Relaxed structures: amorphous Ga7Te85Se8

A learned potential made each cell by melting and quenching, and DFT then relaxed it at 0 K.

A cell of the glass, with its volume free (Ga6Se8Te83), relaxed in r2SCAN+rVV10:
97
Lattice="15.0772 0 0 0 15.0772 0 0 0 15.0772" pbc="T T T"
Te 6.881 3.184 0.011
Te 10.288 10.244 0.348
Te 3.716 5.652 0.479
Te 9.782 7.332 0.693
Ga 0.411 7.532 1.024
Ga 1.561 11.144 0.957
Se 7.944 13.921 1.017
Te 0.471 2.859 1.246
Te 10.165 2.317 1.288
Se 14.29 11.004 1.572
Te 6.958 7.946 1.681
Te 13.884 0.228 1.77
Te 4.286 3.18 1.776
Te 7.491 10.56 2.189
Te 1.521 5.473 2.321
Te 7.971 0.995 2.441
Te 4.668 13.652 2.368
Ga 12.217 2.053 2.915
Se 13.241 4.254 2.99
Te 14.293 8.851 2.95
Te 4.17 8.139 3.165
Te 2.612 12.067 3.28
Te 7.097 4.85 3.417
Se 12.388 12.487 3.815
Te 1.542 2.224 4.024
Te 10.401 8.107 4.047
Te 10.388 14.038 3.974
Te 0.217 14.874 4.123
Te 4.723 5.765 4.507
Te 8.797 10.181 4.697
Te 5.645 2.272 4.888
Te 4.678 10.31 5.044
Te 11.746 1.041 5.335
Ga 12.627 4.57 5.302
Te 3.694 0.193 5.54
Te 10.137 3.669 5.517
Te 0.932 6.706 5.558
Te 8.671 6.223 5.653
Te 7.432 13.578 5.823
Te 0.185 10.61 6.001
Te 12.63 11.152 6.066
Te 13.314 6.85 6.48
Se 13.923 3.016 6.735
Te 2.02 4.399 6.793
Te 4.921 13.05 6.916
Te 7.597 1.03 6.998
Te 5.913 8.809 7.145
Te 6.715 4.349 7.433
Te 10.387 7.16 7.882
Te 1.289 12.505 7.902
Te 2.465 1.299 8.022
Te 10.565 13.536 8.165
Te 3.502 9.722 8.302
Te 14.437 14.385 8.276
Te 3.95 5.483 8.526
Te 9.639 10.886 8.456
Te 13.396 4.387 8.83
Te 10.281 4.853 9.488
Te 8.676 15.05 9.543
Te 12.817 8.696 9.709
Te 1.691 6.638 9.918
Te 7.493 5.257 9.982
Te 7.342 8.647 10.034
Te 12.837 12.797 9.953
Te 4.032 15.042 9.954
Te 7.11 11.533 10.058
Te 5.82 1.979 10.293
Te 13.223 2.06 10.485
Te 1.179 2.489 10.583
Te 3.454 8.949 10.926
Te 10.881 10.101 11.161
Te 14.922 9.244 11.434
Te 0.243 11.982 11.362
Te 10.572 2.284 11.743
Te 4.676 11.534 11.67
Te 3.974 3.526 11.88
Te 1.316 0.235 12.283
Te 1.946 5.817 12.572
Te 9.177 13.089 12.584
Te 7.361 8.394 12.822
Te 14.291 4.573 13.015
Te 9.497 6.517 13.089
Se 8.155 1.881 13.228
Te 13.772 0.355 13.259
Te 5.923 5.068 13.27
Se 5.094 14.914 13.451
Te 12.442 9.678 13.649
Te 11.499 3.932 13.814
Te 13.365 12.595 13.814
Ga 7.443 14.671 13.813
Te 5.469 10.956 14.254
Se 1.91 12.909 14.466
Te 13.448 6.64 14.714
Te 2.232 8.885 14.863
Ga 4.236 13.201 14.901
Te 10.774 13.43 14.911
Te 2.671 1.758 15.022

A cell of the glass, with its volume free (Ga8Se8Te86), relaxed in r2SCAN+rVV10:
102
Lattice="15.3518 0 0 0 15.3518 0 0 0 15.3518" pbc="T T T"
Te 14.093 11.825 0.1
Te 9.991 12.755 0.234
Te 7.821 10.828 0.345
Te 2.905 4.621 0.639
Te 12.965 14.334 0.641
Te 5.357 8.637 0.71
Te 11.918 8.645 0.666
Te 6.669 2.976 0.909
Te 12.193 4.648 1.078
Te 15.023 4.739 1.114
Te 0.374 0.224 1.396
Te 9.567 7.37 1.722
Te 1.058 11.26 1.744
Ga 5.123 4.703 2.131
Te 15.046 7.462 2.054
Te 9.666 15.256 2.28
Te 4.219 10.831 2.387
Te 11.981 10.796 2.485
Te 6.498 6.932 2.595
Te 3.728 14.023 2.724
Te 2.655 1.297 2.806
Te 8.435 3.838 2.864
Te 2.112 7.055 3.332
Te 11.918 14.215 3.61
Te 7.628 13.034 3.685
Te 6.15 0.049 3.905
Te 11.556 4.367 3.882
Te 15.179 13.136 3.994
Se 4.684 3.415 4.17
Te 9.854 10.359 4.259
Te 8.77 1.519 4.469
Te 14.858 2.338 4.5
Te 10.368 7.624 4.473
Se 14.52 9.232 4.789
Ga 2.312 13.565 4.947
Ga 4.673 10.686 4.951
Te 13.956 4.829 5.17
Te 4.652 8.159 5.712
Te 1.543 8.395 5.714
Se 6.755 11.652 5.689
Te 14.21 11.441 6.015
Se 2.838 11.606 6.182
Te 10.652 14.211 6.24
Te 2.322 0.452 6.333
Te 4.868 4.714 6.35
Te 8.309 4.767 6.695
Te 14.473 0.877 6.838
Te 2.125 5.008 6.828
Te 11.631 1.302 6.943
Te 6.097 14.359 7.207
Te 11.703 8.799 7.487
Se 7.887 8.919 7.738
Te 5.474 1.651 7.942
Ga 5.46 8.685 8.17
Te 7.992 2.678 8.533
Ga 7.872 6.544 8.534
Te 2.67 14.411 8.739
Te 12.511 6.624 8.841
Te 15.295 9.865 8.805
Te 2.043 3.395 9.056
Te 15.3 7.196 9.081
Te 3.966 10.508 9.239
Se 5.588 6.64 9.535
Te 6.733 12.955 9.563
Te 0.098 13.995 9.608
Te 9.429 14.117 9.672
Te 11.119 10.481 9.783
Te 14.299 3.545 9.936
Te 12.019 0.498 10.005
Ga 8.996 8.971 9.953
Se 9.365 6.631 10.373
Te 11.571 3.139 10.724
Te 7.475 0.309 11.105
Te 15.204 11.254 11.389
Te 2.758 4.839 11.484
Ga 5.845 8.002 11.64
Te 3.501 9.124 11.592
Se 7.417 9.896 11.573
Te 12.336 8.2 11.845
Te 4.384 1.144 11.872
Te 5.369 3.736 11.905
Te 3.519 13.259 12.018
Te 0.148 0.24 12.22
Te 8.548 2.727 12.182
Te 15.027 4.739 12.412
Te 12.714 14.873 12.717
Te 9.762 13.439 12.832
Te 12.422 5.627 12.985
Te 14.996 9.056 13.148
Te 11.125 10.805 13.065
Ga 8.813 9.572 13.604
Te 1.242 13.012 13.711
Te 5.295 12.138 13.823
Te 6.23 6.564 13.853
Te 2.998 6.522 13.994
Te 9.101 6.998 13.983
Te 4.236 0.805 14.647
Te 9.495 1.754 14.631
Te 2.063 10.283 14.571
Te 0.185 2.1 14.681
Te 12.278 2.137 14.664
Te 6.298 14.434 15.097

A cell of the glass, with its volume free (Ga6Se8Te83), relaxed in r2SCAN+rVV10:
97
Lattice="15.1669 0 0 0 15.1669 0 0 0 15.1669" pbc="T T T"
Ga 10.249 13.351 0.003
Te 14.882 10.939 0.172
Te 10.297 8.102 0.304
Te 2.62 7.766 0.352
Se 8.202 12.318 0.6
Se 8.576 3.822 0.849
Ga 10.329 5.52 0.929
Te 4.155 13.762 1.112
Te 2.145 4.661 1.246
Te 12.313 14.006 1.504
Se 12.07 2.366 1.743
Te 12.815 11.33 2.022
Te 4.82 11.107 2.06
Te 4.759 7.735 2.168
Te 12.856 7.765 2.427
Te 3.534 2.022 2.527
Ga 9.768 2.353 2.494
Te 8.574 8.784 2.48
Se 8.629 0.306 2.787
Te 6.761 4.368 2.781
Ga 8.511 11.507 2.79
Te 1.389 13.24 2.902
Te 0.815 1.323 3.024
Se 11.086 5.797 3.278
Ga 12.693 3.873 3.487
Te 1.997 10.532 3.532
Se 15.002 4.524 3.609
Te 4.956 0.001 3.787
Se 10.42 12.301 4.035
Te 6.392 11.684 4.313
Te 3.255 7.075 4.394
Te 14.591 6.998 4.503
Te 9.086 3.897 4.574
Ga 9.742 14.582 4.675
Te 4.516 4.459 4.928
Te 14.662 10.328 4.999
Te 12.179 0.406 5.109
Te 9.243 8.53 5.186
Te 0.011 13.44 5.358
Se 0.909 0.819 5.493
Te 6.59 8.073 5.672
Te 5.845 1.757 5.928
Te 11.868 3.089 5.889
Te 11.589 11.171 6.344
Te 3.492 10.14 6.418
Te 12.249 6.688 6.553
Te 6.341 5.583 6.82
Te 8.182 14.308 6.844
Te 3.847 12.902 7.054
Te 0.708 9.835 7.527
Te 2.595 6.072 7.821
Te 12.756 14.126 7.768
Te 9.182 11.855 7.942
Te 3.979 1.567 8.004
Te 0.46 4.324 7.979
Te 9.644 6.248 8.07
Te 9.34 1.868 8.152
Te 1.568 13.7 8.354
Te 13.005 9.918 8.577
Te 13.783 6.163 8.809
Te 14.19 1.087 8.943
Te 5.12 10.283 8.857
Te 9.08 8.578 9.545
Te 4.989 3.635 9.59
Te 10.631 3.975 9.632
Te 6.366 7.986 9.93
Te 13.443 12.253 10.067
Te 3.037 6.797 10.44
Te 7.546 11.915 10.667
Te 6.681 14.571 10.705
Te 9.07 0.866 10.772
Te 1.697 9.235 10.771
Te 10.514 12.125 10.79
Te 2.945 14.406 10.757
Te 12.711 2.051 11.065
Te 1.431 2.478 11.66
Te 14.338 8.644 11.712
Te 6.118 2.466 11.798
Te 8.415 5.456 12.071
Te 0.624 4.964 12.498
Te 10.952 6.544 12.527
Te 12.584 14.541 12.545
Te 4.891 10.08 12.722
Te 1.424 13.08 12.656
Te 3.566 2.011 13.459
Te 11.617 11.803 13.462
Te 5.58 13.994 13.812
Te 9.693 0.491 13.966
Te 6.921 6.588 14.128
Te 7.184 9.35 14.083
Te 14.858 14.649 14.119
Te 11.737 4.398 14.157
Te 3.984 4.596 14.327
Te 14.461 8.332 14.491
Te 7.027 1.003 14.729
Te 2.943 10.43 14.684
Te 14.723 4.607 15.026

A cell of the glass, with its volume free (Ga8Se8Te87), relaxed in r2SCAN+rVV10:
103
Lattice="15.369 0 0 0 15.369 0 0 0 15.369" pbc="T T T"
Te 10.031 8.224 0.102
Te 6.846 0.366 0.21
Te 5.457 3.22 0.257
Te 0.626 13.478 0.326
Se 2.18 9.422 0.553
Ga 14.537 4.027 0.719
Se 0.247 6.166 0.655
Te 12.711 7.407 0.658
Te 13.141 0.833 0.835
Te 1.881 1.625 0.901
Te 9.345 2.167 0.936
Te 11.99 4.735 0.943
Te 4.683 12.604 1.208
Te 8.705 6.298 1.66
Te 9.048 11.386 1.683
Te 15.324 9.804 1.792
Ga 6.678 8.023 1.858
Se 0.015 2.569 2.445
Te 4.611 6.523 2.623
Te 11.664 11.576 2.828
Te 3.599 1.273 3.023
Te 8.289 13.806 3.051
Te 6.431 4.282 3.15
Te 0.052 14.143 3.411
Te 12.192 14.902 3.354
Te 2.872 13.961 3.685
Te 12.664 8.294 3.77
Te 7.299 9.698 3.777
Te 8.504 1.961 3.89
Te 11.024 3.528 3.991
Te 2.199 10.778 4.114
Te 1.354 6.992 4.605
Te 14.099 6.076 4.668
Te 9.515 6.829 4.882
Te 12.809 1.612 5.14
Te 6.676 13.407 5.189
Te 10.968 11.862 5.509
Te 7.131 5.487 5.643
Te 5.514 8.299 5.584
Te 3.933 4.362 5.942
Te 15.224 10.729 5.901
Te 4.116 10.73 6.195
Te 14.834 14.687 6.167
Te 4.856 1.748 6.269
Te 0.08 3.549 6.516
Te 11.183 5.069 6.547
Te 7.674 1.345 6.648
Te 12.319 9.612 6.559
Ga 0.841 8.353 6.767
Te 1.575 0.911 6.873
Te 3.456 13.858 7.15
Te 9.484 8.418 7.704
Te 10.519 0.058 8.017
Se 14.281 7.569 7.991
Se 7.036 13.396 8.137
Te 2.272 4.525 8.22
Te 13.271 3.362 8.44
Te 2.832 9.237 8.373
Te 6.696 10.608 8.427
Te 8.231 3.329 8.637
Te 6.717 7.632 8.699
Te 9.515 12.96 8.681
Te 0.321 11.503 8.773
Te 10.897 6.621 9.119
Te 13.658 0.097 9.305
Te 4.641 1.225 9.844
Ga 14.9 9.006 9.794
Te 13.309 12.696 9.837
Te 4.165 13.776 9.843
Te 5.018 4.459 9.945
Ga 9.476 1.484 10.053
Te 0.917 0.598 10.161
Se 1.485 7.794 10.482
Te 15.339 3.959 10.57
Te 11.673 2.554 11.101
Te 11.003 10.002 11.14
Te 6.742 10.808 11.201
Te 7.733 4.793 11.28
Te 7.363 7.931 11.381
Se 8.454 0.005 11.615
Te 13.757 5.954 11.933
Te 3.882 5.854 12.046
Te 13.501 9.125 12.047
Te 0.89 12.206 11.988
Te 10.466 4.63 12.515
Te 4.697 1.765 12.607
Se 3.233 11.705 12.843
Te 0.584 14.902 12.796
Te 1.784 4.022 12.926
Te 1.672 8.523 13.044
Ga 7.308 1.376 13.143
Te 12.505 13.51 13.125
Te 10.508 11.539 13.356
Ga 0.461 6.261 13.648
Te 14.46 2.549 13.932
Te 8.092 3.757 14.232
Te 4.41 14.799 14.333
Te 10.953 0 14.681
Te 5.878 8.743 14.819
Te 6.585 11.419 14.817
Te 4.344 5.823 15.202
Ga 2.603 11.72 15.196
Te 14.059 11.489 15.298

A cell of the glass, with its volume free (Ga6Se8Te83), relaxed in r2SCAN+rVV10:
97
Lattice="15.1158 0 0 0 15.1158 0 0 0 15.1158" pbc="T T T"
Te 15.05 10.645 0.092
Te 13.376 3.446 0.206
Te 5.852 12.363 0.215
Te 11.344 1.054 0.29
Te 6.012 1.729 0.364
Te 3.834 15.09 0.475
Te 9.732 13.732 0.837
Te 8.338 4.266 0.942
Te 13.201 7.83 0.872
Te 3.437 3.511 1.079
Te 10.744 9.425 1.137
Te 4.014 6.175 1.73
Te 13.916 14.759 1.738
Te 12.286 12.438 1.957
Te 10.134 3.125 2.784
Te 9.434 7.668 2.801
Se 12.832 6.356 2.937
Te 1.71 8.078 2.903
Te 6.153 8.844 3.019
Te 5.795 12.522 3.122
Te 3.838 10.487 3.22
Te 1.302 12.433 3.207
Te 2.138 2.375 3.254
Te 3.753 15.073 3.302
Te 8.696 14.654 3.358
Te 15.001 10.173 4.057
Te 5.433 6.412 4.206
Te 9.147 12.165 4.501
Te 14.616 14.65 4.45
Te 1.467 5.968 4.705
Te 13.99 3.649 4.767
Te 11.869 12.814 4.849
Te 12.366 1.442 4.973
Te 9.654 4.711 5.012
Te 12.925 7.908 5.013
Te 6.429 1.806 5.062
Te 9.939 8.744 5.349
Te 4.234 3.612 5.748
Te 7.031 9.746 6.095
Te 3.51 12.219 6.327
Te 2.577 0.862 6.73
Te 8.312 2.927 6.708
Te 13.146 5.562 6.963
Te 13.871 10.67 7.057
Te 0.644 2.84 7.194
Te 3.667 8.603 7.179
Te 1.37 7.003 7.251
Te 6.114 7.005 7.285
Te 1.196 13.536 7.321
Te 10.112 0.175 7.609
Te 11.966 13.179 8.047
Te 4.933 4.536 8.243
Se 10.459 10.056 8.151
Te 7.181 13.776 8.29
Te 12.608 3.148 8.647
Te 9.035 6.163 8.613
Te 7.96 10.702 8.558
Te 5.973 1.246 8.682
Te 4.831 12.307 8.805
Te 13.964 15.012 8.874
Te 14.531 9.404 9.395
Te 12.87 7.168 9.62
Ga 10.426 8.184 9.666
Ga 3.443 8.95 9.872
Te 1.223 2.082 10.026
Te 10.347 4.175 10.129
Se 2.101 10.871 10.293
Te 9.914 0.713 10.483
Te 14.479 3.973 10.826
Se 5.585 8.923 10.908
Se 2.359 6.953 10.956
Te 9.204 13.238 11.148
Te 14.91 13.539 11.118
Te 7.269 5.414 11.26
Te 5.812 1.455 11.427
Se 9.949 8.9 11.872
Te 3.84 14.744 12.049
Te 5.278 12.278 12.169
Ga 4.407 7.558 12.461
Ga 2.947 11.071 12.548
Ga 8.482 7.254 12.684
Te 1.61 4.101 12.854
Te 11.9 4.356 12.92
Te 13.083 14.64 12.879
Ga 1.215 7.835 12.953
Te 14.115 9.262 13.004
Te 11.231 12.593 13.077
Te 9.423 1.814 13.342
Te 5.424 5.354 13.458
Te 1.378 12.679 13.9
Se 3.121 9.056 13.961
Te 7.61 14.884 14.125
Te 0.329 2.004 14.243
Se 0.923 5.952 14.49
Te 10.16 5.838 14.629
Te 6.897 8.1 14.589
Te 8.096 10.65 14.913

A cell of the glass, with its volume free (Ga8Se8Te87), relaxed in r2SCAN+rVV10:
103
Lattice="15.3236 0 0 0 15.3236 0 0 0 15.3236" pbc="T T T"
Te 13.667 10.226 0.113
Ga 14.485 0.755 0.155
Te 0.398 6.439 0.429
Te 5.475 12.523 0.42
Te 3.82 4.584 0.514
Te 4.036 0.072 0.591
Se 15.077 13.776 0.553
Te 4.144 8.458 0.762
Te 7.181 10.267 0.803
Te 12.726 4.182 0.927
Te 8.776 6.847 0.96
Te 12.194 1.455 1.358
Te 9.494 11.796 1.446
Se 0.85 1.839 1.599
Ga 1.708 14.794 1.56
Te 13.375 7.913 1.744
Te 8.778 15.12 2.02
Te 6.246 3.365 2.079
Te 1.997 5.361 2.517
Te 6.59 6.517 2.874
Te 12.887 13.231 2.913
Te 10.908 9.074 3.01
Te 0.352 11.032 3.472
Te 8.459 2.103 3.556
Te 4.68 12.039 3.635
Te 13.474 3.645 3.745
Te 7.071 9.124 3.92
Te 8.598 13.028 3.907
Te 2.084 13.475 3.897
Te 14.577 15.107 4.133
Te 10.193 5.012 4.188
Te 2.177 9.048 4.292
Te 4.482 0.157 4.42
Te 3.837 2.885 4.481
Te 14.281 6.058 4.482
Te 4.151 6.367 4.914
Te 11.398 7.275 5.082
Te 11.305 13.187 5.303
Te 1.254 2.487 5.466
Te 13.503 10.416 5.778
Te 11.184 1.473 5.881
Te 3.734 10.663 5.914
Te 7.51 0.053 6.035
Te 7.904 8.101 6.42
Ga 10.849 4.046 6.562
Te 6.967 3.902 6.677
Te 13.921 14.004 6.75
Te 9.101 10.624 6.878
Ga 4.084 15.068 7.007
Te 15.226 8.638 7.134
Te 13.672 1.49 7.345
Te 5.489 6.183 7.333
Te 13.2 4.807 7.539
Te 6.092 13.394 7.528
Se 2.054 14.016 7.722
Ga 2.067 2.997 7.875
Te 11.539 9.938 7.943
Te 9.565 0.309 7.989
Se 2.33 5.361 8.263
Te 9.089 4.377 8.443
Se 4.166 1.738 8.453
Te 3.619 8.765 8.691
Se 12.939 12.897 9.253
Ga 2.295 0.382 9.427
Se 0.492 1.996 9.453
Te 5.857 10.168 9.635
Te 14.516 9.339 9.667
Te 8.06 8.324 9.826
Te 12.143 4.21 10.066
Te 3.156 12.269 10.053
Te 7.308 14.611 10.2
Te 11.589 1.486 10.358
Te 8.541 12.088 10.386
Te 0.893 5.559 10.453
Te 14.839 13.78 10.712
Te 6.777 6.258 11.067
Te 1.99 8.224 11.132
Te 12.373 7.718 11.361
Te 11.832 11.485 11.618
Te 3.069 14.665 11.656
Te 8.524 1.449 11.893
Ga 13.206 0.129 12.025
Te 3.773 10.728 12.347
Te 9.377 4.959 12.525
Te 4.837 3.386 12.63
Te 2.235 2.303 12.721
Te 3.307 6.225 12.664
Te 14.74 11.597 12.701
Te 14.018 6.178 12.973
Te 7.9 11.047 12.95
Te 11.311 14.013 13.107
Se 14.585 1.656 13.283
Te 10.199 7.638 13.286
Te 11.917 3.754 13.405
Te 5.522 7.612 13.622
Te 7.098 13.669 13.724
Te 6.57 1.504 13.893
Te 1.932 12.03 14.024
Te 11.077 10.425 14.137
Te 10.434 1.311 14.359
Te 1.612 9.061 15.149
Te 7.971 4.333 15.182
Ga 2.669 2.254 15.314
